Relaxed crystal structures

Ba3CaRu2O9 (P63/mmc), relaxed in r2SCAN:
{"group": "P6_3/mmc", "cell": {"a": 5.906, "c": 14.591}, "sites": [["Ba", "2b", 0, 0, 0.25], ["Ba", "4f", "1/3", "2/3", 0.9047], ["Ca", "2a", 0, 0, 0], ["Ru", "4f", "1/3", "2/3", 0.1585], ["O", "6h", 0.4845, 0.969, 0.25], ["O", "12k", 0.178, 0.356, 0.4104]]}

Ba2CrRuO6 (R-3m), relaxed in r2SCAN:
{"group": "R-3m", "cell": {"a": 5.741, "c": 42.56}, "sites": [["Ba", "6c", 0, 0, 0.141], ["Ba", "6c", 0, 0, 0.2499], ["Ba", "6c", 0, 0, 0.3584], ["Cr", "3a", 0, 0, 0], ["Cr", "6c", 0, 0, 0.4406], ["Ru", "3b", 0, 0, 0.5], ["Ru", "6c", 0, 0, 0.0589], ["O", "18h", 0.8477, 0.1523, 0.029], ["O", "18h", 0.8476, 0.1524, 0.5292], ["O", "18h", 0.1668, 0.8332, 0.0835]]}

Sr2CrRuO6 (P-3m1), relaxed in r2SCAN:
{"group": "P-3m1", "cell": {"a": 5.534, "c": 13.636}, "sites": [["Sr", "2c", 0, 0, 0.2509], ["Sr", "2d", "1/3", "2/3", 0.9068], ["Sr", "2d", "1/3", "2/3", 0.5932], ["Cr", "1a", 0, 0, 0], ["Cr", "2d", "1/3", "2/3", 0.3425], ["Ru", "1b", 0, 0, 0.5], ["Ru", "2d", "1/3", "2/3", 0.1584], ["O", "6i", 0.4918, 0.5082, 0.2502], ["O", "6i", 0.1646, 0.8354, 0.0809], ["O", "6i", 0.1653, 0.8347, 0.4181]]}
